Relaxed structures from a DFT study of the (11-27)[1-100] symmetric tilt grain boundary in hcp Re

They can include metastable forms and reference structures, such as a clean host or a free molecule. Learned potentials proposed many of the starting structures, and made any amorphous part.

One form of the boundary (Re82), relaxed in r2SCAN:
82
Lattice="4.7775 0 0 -2.3887 10.6352 0 0 0 24.1688" pbc="T T T"
Re 2.024 7.042 0.276
Re 2.782 2.367 0.527
Re -0.394 8.268 0.917
Re 0.364 3.593 1.168
Re 1.997 9.532 1.532
Re 2.775 4.843 1.759
Re 1.939 0.185 1.907
Re 0.394 6.116 2.248
Re 4.392 1.41 2.586
Re 2.774 7.319 2.91
Re 1.98 2.641 3.125
Re 0.384 8.622 3.499
Re -0.383 3.953 3.801
Re -1.881 9.801 4.207
Re 1.901 5.16 4.368
Re 2.901 0.435 4.487
Re -0.393 6.43 4.838
Re 0.314 1.802 5.227
Re 1.916 7.711 5.437
Re 2.717 2.971 5.541
Re 1.858 0.446 6.764
Re 0.366 4.074 6.764
Re 2.881 5.552 6.764
Re -0.377 8.328 6.764
Re 1.922 10.054 6.764
Re 2.717 2.971 7.987
Re 1.916 7.711 8.092
Re 0.314 1.802 8.302
Re -0.393 6.43 8.691
Re 2.901 0.435 9.042
Re 1.901 5.16 9.161
Re -1.881 9.801 9.322
Re -0.383 3.953 9.728
Re 0.384 8.622 10.03
Re 1.98 2.641 10.404
Re 2.774 7.319 10.619
Re 4.392 1.41 10.943
Re 0.394 6.116 11.281
Re 1.939 0.185 11.622
Re 2.775 4.843 11.77
Re 1.997 9.532 11.997
Re 0.364 3.593 12.361
Re -0.394 8.268 12.612
Re 2.782 2.367 13.001
Re 2.024 7.042 13.253
Re 0.392 1.103 13.617
Re -0.387 5.792 13.843
Re 0.45 10.45 13.991
Re 1.995 4.519 14.332
Re -2.003 9.225 14.67
Re -0.386 3.316 14.995
Re 0.409 7.994 15.209
Re 2.005 2.013 15.584
Re 2.772 6.682 15.886
Re 4.27 0.835 16.291
Re 0.488 5.475 16.453
Re -0.512 10.2 16.572
Re 2.781 4.205 16.923
Re 2.074 8.833 17.311
Re 0.472 2.925 17.521
Re -0.328 7.664 17.626
Re 0.466 0.581 18.849
Re 2.765 2.308 18.849
Re -0.492 5.083 18.849
Re 2.023 6.561 18.849
Re 0.531 10.19 18.849
Re -0.328 7.664 20.072
Re 0.472 2.925 20.176
Re 2.074 8.833 20.386
Re 2.781 4.205 20.775
Re -0.512 10.2 21.126
Re 0.488 5.475 21.245
Re 4.27 0.835 21.407
Re 2.772 6.682 21.812
Re 2.005 2.013 22.114
Re 0.409 7.994 22.489
Re -0.386 3.316 22.703
Re -2.003 9.225 23.028
Re 1.995 4.519 23.365
Re 0.45 10.45 23.707
Re -0.387 5.792 23.855
Re 0.392 1.103 24.081

One form of the boundary (Re84), relaxed in r2SCAN:
84
Lattice="4.7775 0 0 -2.3887 10.6352 0 0 0 24.8303" pbc="T T T"
Re 0.223 7.543 0.123
Re 1.005 2.842 0.33
Re 2.546 8.779 0.684
Re 3.347 4.046 0.955
Re 0.247 9.989 1.256
Re 0.926 5.306 1.518
Re 0.239 0.646 1.926
Re -1.377 6.634 2.065
Re 2.524 1.876 2.545
Re 0.109 3.075 2.915
Re 1.118 7.586 3.086
Re -1.234 9.06 3.148
Re 2.466 4.57 3.446
Re 0.991 10.352 3.81
Re -0.055 5.51 4.224
Re 1.119 0.711 4.884
Re 3.452 2.368 5.066
Re 1.104 3.35 5.308
Re 2.298 8.668 5.332
Re -0.131 7.686 5.574
Re 2.313 6.029 5.755
Re 3.528 0.193 6.416
Re -0.203 5.034 6.83
Re -1.117 9.888 7.194
Re 2.349 3.743 7.492
Re -0.077 2.269 7.553
Re 1.303 8.393 7.725
Re -1.059 7.193 8.095
Re 2.207 1.316 8.574
Re 1.433 5.964 8.714
Re 2.12 10.623 9.121
Re -0.947 4.672 9.383
Re -0.236 9.363 9.685
Re 1.352 3.462 9.956
Re 2.2 8.159 10.31
Re 3.806 2.226 10.516
Re -0.205 6.866 10.718
Re 1.407 0.892 11.013
Re 2.182 5.604 11.327
Re 1.401 10.349 11.727
Re -0.213 4.425 12.042
Re -0.99 9.087 12.337
Re 2.165 3.092 12.538
Re 1.383 7.794 12.745
Re -0.158 1.856 13.099
Re -0.958 6.589 13.37
Re 2.142 0.646 13.671
Re 1.463 5.329 13.933
Re 2.15 9.989 14.341
Re 3.765 4.001 14.481
Re -0.136 8.76 14.96
Re 2.28 7.56 15.33
Re 1.271 3.049 15.502
Re 3.622 1.575 15.563
Re -0.078 6.065 15.861
Re 1.397 0.284 16.225
Re 2.444 5.125 16.639
Re 1.27 9.924 17.299
Re -1.063 8.267 17.481
Re 0.091 1.968 17.747
Re 1.285 7.285 17.723
Re 2.52 2.95 17.989
Re 0.076 4.606 18.171
Re -1.139 10.442 18.831
Re 2.592 5.601 19.245
Re 3.506 0.748 19.609
Re 0.039 6.892 19.907
Re 2.466 8.366 19.968
Re 1.085 2.243 20.14
Re 3.447 3.442 20.51
Re 0.182 9.319 20.989
Re 0.955 4.671 21.129
Re 0.269 0.012 21.537
Re 3.336 5.964 21.799
Re 2.625 1.272 22.1
Re 1.037 7.173 22.371
Re 0.189 2.476 22.725
Re -1.418 8.409 22.932
Re 2.593 3.769 23.133
Re 0.981 9.743 23.428
Re 0.207 5.031 23.743
Re 0.988 0.287 24.142
Re 2.602 6.21 24.457
Re 3.378 1.548 24.752

One form of the boundary (Re84), relaxed in r2SCAN:
84
Lattice="4.7775 0 0 -2.3887 10.6352 0 0 0 24.726" pbc="T T T"
Re -1.538 9.444 0.156
Re 2.474 4.741 0.407
Re 3.261 0.038 0.73
Re 0.096 5.976 1.049
Re 0.841 1.332 1.308
Re 2.446 7.254 1.644
Re 3.283 2.539 1.894
Re 0.019 8.497 2.103
Re 0.863 3.789 2.453
Re 2.477 9.778 2.794
Re 3.231 5.128 2.979
Re 2.413 0.353 3.246
Re 0.84 6.292 3.683
Re 0.129 1.609 4.127
Re 2.575 2.922 4.386
Re -1.507 7.564 4.371
Re 0.895 8.783 4.547
Re 0.025 4.169 5.007
Re 2.423 5.357 5.579
Re -1.879 10.124 5.615
Re 2.858 0.637 5.749
Re 1.644 2.99 6.784
Re -0.052 8.655 6.835
Re -0.026 6.003 6.945
Re 2.348 7.663 6.97
Re 4.209 1.983 7.35
Re 1.561 0.53 8.013
Re 2.379 5.263 8.222
Re 1.603 10.035 8.342
Re -0.055 4.105 8.836
Re -0.934 8.685 9.191
Re 2.377 2.761 9.329
Re 1.438 7.426 9.505
Re -0.044 1.507 9.951
Re -0.854 6.219 10.171
Re 2.358 0.242 10.489
Re 1.554 4.935 10.794
Re 2.302 9.623 11.026
Re 3.934 3.713 11.403
Re -0.051 8.431 11.752
Re 1.536 2.455 11.926
Re 2.318 7.121 12.159
Re 3.927 1.191 12.519
Re -0.085 5.894 12.77
Re -0.872 10.597 13.093
Re 2.292 4.659 13.412
Re 1.547 9.303 13.671
Re -0.057 3.381 14.007
Re -0.894 8.096 14.257
Re 2.369 2.138 14.466
Re 1.526 6.846 14.816
Re -0.088 0.857 15.157
Re -0.843 5.507 15.342
Re -0.024 10.283 15.609
Re 1.549 4.343 16.046
Re 2.26 9.026 16.49
Re 3.895 3.071 16.734
Re -0.186 7.713 16.749
Re 1.493 1.853 16.91
Re 2.364 6.466 17.37
Re -0.034 5.278 17.942
Re 4.267 0.512 17.978
Re -0.469 9.999 18.112
Re 0.745 7.645 19.147
Re 2.441 1.98 19.198
Re 0.041 2.972 19.333
Re 2.414 4.632 19.308
Re -1.821 8.652 19.713
Re 0.827 10.105 20.376
Re 0.009 5.372 20.585
Re 0.785 0.601 20.705
Re 2.444 6.53 21.199
Re 3.323 1.95 21.554
Re 0.012 7.874 21.692
Re 0.95 3.209 21.868
Re 2.433 9.128 22.314
Re 3.242 4.417 22.534
Re 0.031 10.393 22.852
Re 0.835 5.7 23.157
Re 0.087 1.012 23.389
Re -1.545 6.923 23.766
Re 2.44 2.204 24.115
Re 0.853 8.18 24.289
Re 0.07 3.515 24.522

One form of the boundary (Re166), relaxed in r2SCAN:
166
Lattice="9.5549 0 0 2.3887 10.6352 0 0 0 24.5312" pbc="T T T"
Re 2.803 9.451 0.047
Re 7.62 9.463 0.154
Re 1.986 4.732 0.433
Re 6.763 4.74 0.423
Re 2.828 0.025 0.779
Re 7.633 0.039 0.805
Re 4.404 5.992 0.859
Re 9.188 6.025 0.882
Re 0.415 1.355 1.115
Re 5.2 1.357 1.138
Re 2.049 7.24 1.532
Re 6.803 7.265 1.532
Re 2.785 2.587 1.777
Re 7.577 2.576 1.786
Re 4.405 8.481 2.12
Re 9.207 8.471 2.146
Re 5.171 3.806 2.489
Re 9.944 3.793 2.494
Re 6.805 9.806 2.721
Re 11.6 9.795 2.711
Re 2.822 5.037 3.032
Re 7.606 5.064 2.972
Re 1.92 0.387 3.218
Re 6.751 0.393 3.234
Re 5.171 6.31 3.499
Re 9.947 6.29 3.505
Re 4.393 1.66 3.707
Re 9.196 1.655 3.85
Re 2.735 7.542 4.099
Re 7.577 7.595 4.114
Re 2.007 2.867 4.402
Re 6.816 2.893 4.374
Re 5.244 8.853 4.588
Re 10.024 8.898 4.635
Re 4.442 4.213 5.234
Re 9.22 4.193 5.217
Re 6.781 5.454 5.448
Re 1.945 5.373 5.581
Re 7.732 9.884 5.566
Re 2.907 0.589 5.685
Re 2.949 9.804 5.707
Re 7.748 0.634 5.77
Re 4.32 6.926 6.049
Re 9.206 6.858 6.045
Re 5.115 1.817 6.186
Re 9.822 1.889 6.597
Re 6.736 7.874 6.794
Re 2.655 2.989 6.878
Re 7.361 3.232 6.892
Re 1.905 7.728 6.889
Re 5.576 5.633 7.88
Re 8.123 5.591 7.917
Re 1.915 0.362 7.981
Re 6.573 0.643 8
Re 2.979 5.368 8.032
Re 6.743 10.03 8.22
Re 11.404 10.048 8.185
Re 5.042 3.258 8.267
Re 10.029 3.924 8.323
Re 4.326 8.365 8.313
Re 9.208 8.386 8.362
Re 7.608 2.799 9.327
Re 2.74 2.746 9.38
Re 1.923 7.531 9.486
Re 6.752 7.538 9.454
Re 9.887 1.575 9.664
Re 5.122 1.471 10.035
Re 9.161 6.236 10.145
Re 4.361 6.274 10.175
Re 2.779 0.179 10.371
Re 7.602 0.232 10.354
Re 6.697 4.928 10.476
Re 1.953 4.957 10.489
Re 2.829 9.623 10.774
Re 7.617 9.582 10.826
Re 4.383 3.765 11.215
Re 9.183 3.758 11.207
Re 5.137 8.394 11.41
Re 9.909 8.428 11.414
Re 1.955 2.416 11.807
Re 6.77 2.439 11.8
Re 2.743 7.124 12.088
Re 7.538 7.11 12.052
Re 9.14 1.184 12.312
Re 4.324 1.172 12.419
Re 5.181 5.895 12.689
Re 9.958 5.903 12.699
Re 9.115 10.61 13.045
Re 2.756 4.61 13.148
Re 7.539 4.643 13.125
Re 4.311 10.596 13.071
Re 6.744 9.279 13.404
Re 11.528 9.281 13.381
Re 5.141 3.37 13.798
Re 9.895 3.396 13.798
Re 9.159 8.048 14.043
Re 4.366 8.06 14.051
Re 2.736 2.165 14.411
Re 7.539 2.154 14.385
Re 2 6.842 14.759
Re 6.773 6.829 14.755
Re 0.344 0.84 14.976
Re 5.138 0.829 14.987
Re 4.338 5.571 15.237
Re 9.121 5.598 15.298
Re 5.193 10.242 15.5
Re 10.023 10.248 15.484
Re 1.996 4.345 15.77
Re 6.772 4.325 15.764
Re 7.55 8.975 15.973
Re 2.748 8.98 16.116
Re 4.367 3.04 16.379
Re 9.208 3.093 16.365
Re 5.128 7.742 16.639
Re 9.936 7.768 16.667
Re 1.92 1.737 16.9
Re 6.7 1.783 16.854
Re 2.724 6.442 17.483
Re 7.502 6.422 17.5
Re 5.163 5.181 17.713
Re 4.211 0.751 17.832
Re 9.998 5.262 17.847
Re 8.994 0.831 17.972
Re 4.196 10.001 18.035
Re 9.036 10.046 17.951
Re 7.624 3.709 18.315
Re 2.738 3.777 18.31
Re 6.829 8.818 18.451
Re 2.122 8.747 18.862
Re 5.208 2.761 19.06
Re 9.289 7.646 19.144
Re 10.038 2.908 19.154
Re 4.583 7.403 19.158
Re 6.368 5.003 20.146
Re 3.821 5.044 20.182
Re 10.029 10.273 20.246
Re 8.964 5.268 20.298
Re 5.371 9.993 20.265
Re 0.54 0.587 20.451
Re 5.201 0.605 20.486
Re 6.902 7.377 20.532
Re 2.736 2.249 20.628
Re 7.618 2.27 20.579
Re 1.915 6.711 20.588
Re 4.336 7.837 21.593
Re 9.204 7.889 21.645
Re 5.191 3.098 21.72
Re 10.02 3.104 21.752
Re 2.056 9.06 21.93
Re 6.822 9.165 22.301
Re 2.783 4.4 22.411
Re 7.583 4.361 22.441
Re 4.342 10.404 22.619
Re 9.165 10.457 22.636
Re 5.246 5.708 22.741
Re 9.991 5.678 22.755
Re 9.114 1.012 23.039
Re 4.327 1.053 23.091
Re 2.761 6.877 23.472
Re 7.561 6.871 23.48
Re 2.035 2.207 23.68
Re 6.807 2.241 23.675
Re 5.173 8.196 24.065
Re 9.988 8.219 24.073
Re 4.406 3.526 24.317
Re 9.201 3.511 24.353

The cleaved cell (Re82), relaxed in r2SCAN:
82
Lattice="4.7775 0 0 -2.3887 10.6352 0 0 0 37.1688" pbc="T T F"
Re 2.656 2.9 7.013
Re 2.086 7.604 7.296
Re 0.323 1.777 7.46
Re -0.333 6.468 7.744
Re 2.801 0.502 8.05
Re 1.961 5.166 8.211
Re -1.985 9.871 8.428
Re -0.388 3.919 8.654
Re 0.35 8.617 8.978
Re 2.001 2.65 9.398
Re 2.758 7.329 9.659
Re 4.393 1.408 9.916
Re 0.381 6.091 10.237
Re 1.952 0.166 10.544
Re 2.786 4.835 10.776
Re 1.99 9.508 11.012
Re 0.36 3.601 11.38
Re -0.388 8.28 11.647
Re 2.77 2.357 12.023
Re 2.004 7.028 12.274
Re 0.39 1.092 12.618
Re -0.388 5.784 12.861
Re 0.429 10.44 13
Re 1.99 4.491 13.321
Re -2.015 9.203 13.657
Re -0.388 3.293 13.989
Re 0.395 7.981 14.227
Re 1.995 1.999 14.576
Re 2.763 6.657 14.896
Re 4.257 0.819 15.295
Re 0.485 5.455 15.462
Re -0.531 10.187 15.57
Re 2.777 4.184 15.947
Re 2.07 8.815 16.31
Re 0.468 2.898 16.535
Re -0.34 7.639 16.639
Re 0.517 10.16 17.836
Re 0.451 0.556 17.87
Re 2.757 2.275 17.862
Re -0.489 5.055 17.855
Re 2.021 6.539 17.871
Re -0.32 7.639 19.094
Re 0.465 2.891 19.204
Re 2.09 8.818 19.348
Re 2.774 4.192 19.778
Re -0.495 10.19 20.121
Re 0.485 5.45 20.255
Re 4.272 0.8 20.454
Re 2.787 6.662 20.877
Re 2.002 2.003 21.118
Re 0.434 7.996 21.477
Re -0.392 3.298 21.727
Re -1.999 9.223 22.004
Re 2.001 4.5 22.344
Re 0.415 10.431 22.729
Re -0.366 5.78 22.87
Re 0.384 1.092 23.114
Re 2.011 7.014 23.512
Re 2.779 2.335 23.755
Re -0.413 8.27 24.071
Re 0.39 3.574 24.368
Re 1.993 9.537 24.624
Re 2.795 4.857 24.867
Re 1.973 0.168 25.162
Re 0.383 6.097 25.507
Re 4.397 1.422 25.757
Re 2.78 7.318 26.154
Re 2.003 2.648 26.384
Re 0.406 8.601 26.619
Re -0.385 3.904 26.95
Re -2.004 9.838 27.275
Re 2.008 5.139 27.493
Re 2.779 0.442 27.782
Re -0.356 6.427 28.203
Re 0.377 1.736 28.464
Re 1.985 7.693 28.712
Re 2.797 2.958 28.967
Re -0.403 8.941 29.13
Re 0.32 4.272 29.426
Re 2.069 10.242 29.72
Re 2.675 5.4 29.855
Re 2.111 0.719 30.156

The cleaved cell (Re82), relaxed in r2SCAN:
82
Lattice="4.7775 0 0 -2.3887 10.6352 0 0 0 37.1688" pbc="T T F"
Re 2.604 0.429 7.011
Re 2.014 5.109 7.311
Re -2.133 9.941 7.442
Re -0.391 3.962 7.747
Re 0.326 8.664 8.048
Re 1.903 2.699 8.232
Re 2.723 7.408 8.463
Re 4.311 1.422 8.665
Re 0.297 6.116 8.961
Re 1.92 0.174 9.403
Re 2.702 4.86 9.681
Re 1.932 9.549 9.894
Re 0.307 3.597 10.221
Re -0.482 8.301 10.508
Re 2.714 2.363 10.797
Re 1.932 7.027 11.035
Re 0.304 1.143 11.457
Re -0.438 5.809 11.685
Re 0.351 10.486 11.944
Re 1.916 4.531 12.246
Re -2.076 9.246 12.547
Re -0.481 3.335 12.868
Re 0.342 7.99 13.084
Re 1.922 1.991 13.349
Re 2.71 6.681 13.679
Re 4.232 0.837 14.143
Re 0.411 5.488 14.3
Re -0.567 10.179 14.415
Re 2.721 4.203 14.834
Re 1.967 8.818 15.145
Re 0.454 2.934 15.372
Re -0.46 7.682 15.515
Re 2.005 6.507 16.647
Re 0.473 0.558 16.689
Re 2.765 2.282 16.707
Re -0.497 5.057 16.714
Re 0.517 10.19 16.719
Re 0.479 2.86 18.041
Re -0.214 7.609 17.953
Re 2.184 8.79 18.099
Re 2.811 4.147 18.643
Re -0.459 10.147 18.999
Re 0.535 5.392 19.112
Re 4.327 0.747 19.3
Re 2.829 6.631 19.691
Re 2.048 1.971 19.956
Re 0.479 7.944 20.345
Re -0.347 3.248 20.567
Re -1.954 9.159 20.875
Re 2.034 4.463 21.214
Re 0.473 10.402 21.56
Re -0.34 5.748 21.69
Re 0.441 1.046 21.941
Re 2.062 6.981 22.305
Re 2.819 2.298 22.579
Re -0.345 8.219 22.916
Re 0.415 3.52 23.227
Re 2.043 9.485 23.505
Re 2.84 4.787 23.777
Re 2.009 0.115 24.046
Re 0.45 6.045 24.335
Re 4.424 1.354 24.598
Re 2.829 7.301 24.9
Re 2.049 2.623 25.146
Re 0.43 8.575 25.497
Re -0.326 3.877 25.796
Re -1.945 9.774 26.162
Re 2.042 5.105 26.392
Re 2.843 0.41 26.654
Re -0.337 6.372 26.922
Re 0.422 1.675 27.225
Re 2.053 7.605 27.501
Re 2.81 2.913 27.777
Re -0.322 8.867 28.214
Re 0.421 4.186 28.491
Re 2.04 10.161 28.713
Re 2.852 5.429 28.955
Re 2.028 0.763 29.107
Re 0.363 6.717 29.432
Re -0.292 2.061 29.702
Re 2.711 7.855 29.861
Re 2.139 3.173 30.158
